Relaxed surfaces of Sc3Ni2 (P4/mbm)

Miller indices refer to the conventional cell with roughly a = 7.2 Å, c = 3.5 Å. A slab's termination, or an adsorbate's site, needn't be the most stable one. Unless it was free, the lattice is the bulk crystal's, which may come from another functional.

A (201) slab (16 Ni and 24 Sc atoms), relaxed in RPBE with the first 20 atoms held:
40
Lattice="7.0585 0 0 0 10.279 0 0 0 23.9258" pbc="T T F"
Ni 6.144 0.92 10.016
Ni 4.443 6.06 10.016
Sc 4.688 3.278 10.24
Sc 5.899 8.418 10.24
Sc 3.529 0.292 10.68
Sc 0 5.432 10.68
Sc 1.159 2.446 11.12
Sc 2.37 7.586 11.12
Ni 2.615 4.804 11.345
Ni 0.914 9.944 11.345
Ni 6.144 3.636 12.581
Ni 4.443 8.776 12.581
Sc 5.899 0.854 12.806
Sc 4.688 5.994 12.806
Sc 3.529 3.008 13.246
Sc 0 8.148 13.246
Sc 2.37 0.023 13.686
Sc 1.159 5.162 13.686
Ni 0.914 2.381 13.91
Ni 2.615 7.52 13.91
Ni 4.566 3.435 7.721
Ni 6.022 8.575 7.721
Sc 4.695 0.715 7.844
Sc 5.893 5.854 7.844
Sc 0.017 2.828 8.133
Sc 3.512 7.968 8.133
Sc 2.423 4.986 8.704
Sc 1.106 10.125 8.704
Ni 2.59 2.188 8.832
Ni 0.94 7.327 8.832
Ni 4.469 1.113 15.094
Ni 6.119 6.253 15.094
Sc 5.952 3.455 15.222
Sc 4.635 8.594 15.222
Sc 7.041 0.472 15.793
Sc 3.546 5.612 15.793
Sc 2.364 2.586 16.082
Sc 1.166 7.726 16.082
Ni 1.037 5.005 16.205
Ni 2.492 10.145 16.205

A (201) slab (16 Ni and 24 Sc atoms), relaxed in RPBE with the first 20 atoms held:
40
Lattice="7.0585 0 0 0 10.279 0 0 0 23.9258" pbc="T T F"
Ni 4.566 3.435 6.471
Ni 6.022 8.575 6.471
Sc 4.695 0.715 6.594
Sc 5.893 5.854 6.594
Sc 0.017 2.828 6.883
Sc 3.512 7.968 6.883
Sc 2.423 4.986 7.454
Sc 1.106 10.125 7.454
Ni 2.59 2.188 7.582
Ni 0.94 7.327 7.582
Ni 6.144 0.92 8.766
Ni 4.443 6.06 8.766
Sc 4.688 3.278 8.99
Sc 5.899 8.418 8.99
Sc 3.529 0.292 9.43
Sc 0 5.432 9.43
Sc 1.159 2.446 9.87
Sc 2.37 7.586 9.87
Ni 2.615 4.804 10.095
Ni 0.914 9.944 10.095
Ni 6.155 3.623 11.374
Ni 4.432 8.762 11.374
Sc 5.876 0.862 11.614
Sc 4.712 6.002 11.614
Sc 3.549 3.045 12.018
Sc 7.038 8.184 12.018
Sc 2.338 0.049 12.494
Sc 1.191 5.188 12.494
Ni 0.882 2.345 12.746
Ni 2.647 7.484 12.746
Ni 4.449 1.161 13.885
Ni 6.139 6.3 13.885
Sc 5.957 3.496 14.014
Sc 4.631 8.636 14.014
Sc 7.022 0.511 14.608
Sc 3.566 5.651 14.608
Sc 2.356 2.64 14.864
Sc 1.173 7.779 14.864
Ni 1.033 5.052 15.01
Ni 2.496 10.191 15.01

A (201) slab with H added as an adsorbate (1 H, 16 Ni and 24 Sc atoms), relaxed in RPBE with the first 20 atoms held:
41
Lattice="7.0585 0 0 0 10.279 0 0 0 23.9258" pbc="T T F"
Ni 4.566 3.435 6.471
Ni 6.022 8.575 6.471
Sc 4.695 0.715 6.594
Sc 5.893 5.854 6.594
Sc 0.017 2.828 6.883
Sc 3.512 7.968 6.883
Sc 2.423 4.986 7.454
Sc 1.106 10.125 7.454
Ni 2.59 2.188 7.582
Ni 0.94 7.327 7.582
Ni 6.144 0.92 8.766
Ni 4.443 6.06 8.766
Sc 4.688 3.278 8.99
Sc 5.899 8.418 8.99
Sc 3.529 0.292 9.43
Sc 0 5.432 9.43
Sc 1.159 2.446 9.87
Sc 2.37 7.586 9.87
Ni 2.615 4.804 10.095
Ni 0.914 9.944 10.095
Ni 6.15 3.653 11.406
Ni 4.419 8.789 11.422
Sc 5.901 0.87 11.646
Sc 4.686 6.041 11.586
Sc 3.545 3.077 12.023
Sc 7.046 8.196 11.961
Sc 2.326 0.064 12.534
Sc 1.181 5.225 12.463
Ni 0.88 2.381 12.779
Ni 2.658 7.547 12.817
Ni 6.088 6.255 13.793
Ni 4.452 1.223 13.866
Sc 5.945 3.507 14.05
Sc 4.764 8.707 14.116
Sc 3.508 5.725 14.584
Sc 7.023 0.507 14.693
Sc 2.368 2.654 14.881
Sc 0.953 7.85 14.882
Ni 1.006 5.069 14.957
Ni 2.542 10.199 14.998
H 6.363 9.016 15.538

A (201) slab with H added as an adsorbate (1 H, 16 Ni and 24 Sc atoms), relaxed in RPBE with the first 20 atoms held:
41
Lattice="7.0585 0 0 0 10.279 0 0 0 23.9258" pbc="T T F"
Ni 4.566 3.435 6.471
Ni 6.022 8.575 6.471
Sc 4.695 0.715 6.594
Sc 5.893 5.854 6.594
Sc 0.017 2.828 6.883
Sc 3.512 7.968 6.883
Sc 2.423 4.986 7.454
Sc 1.106 10.125 7.454
Ni 2.59 2.188 7.582
Ni 0.94 7.327 7.582
Ni 6.144 0.92 8.766
Ni 4.443 6.06 8.766
Sc 4.688 3.278 8.99
Sc 5.899 8.418 8.99
Sc 3.529 0.292 9.43
Sc 0 5.432 9.43
Sc 1.159 2.446 9.87
Sc 2.37 7.586 9.87
Ni 2.615 4.804 10.095
Ni 0.914 9.944 10.095
Ni 6.158 3.604 11.364
Ni 4.423 8.732 11.366
Sc 5.883 0.84 11.634
Sc 4.697 5.974 11.615
Sc 3.555 2.997 12.029
Sc 7.032 8.151 12.029
Sc 2.345 0.001 12.474
Sc 1.181 5.139 12.486
Ni 0.915 2.302 12.73
Ni 2.617 7.439 12.762
Ni 4.37 1.04 13.913
Ni 6.118 6.223 13.876
Sc 5.954 3.388 13.996
Sc 4.603 8.579 14.002
Sc 7.018 0.406 14.613
Sc 3.55 5.585 14.601
Sc 2.352 2.552 14.869
Sc 1.108 7.706 14.903
Ni 1.018 4.968 14.995
Ni 2.423 10.099 15.085
H 1.135 9.56 16.03
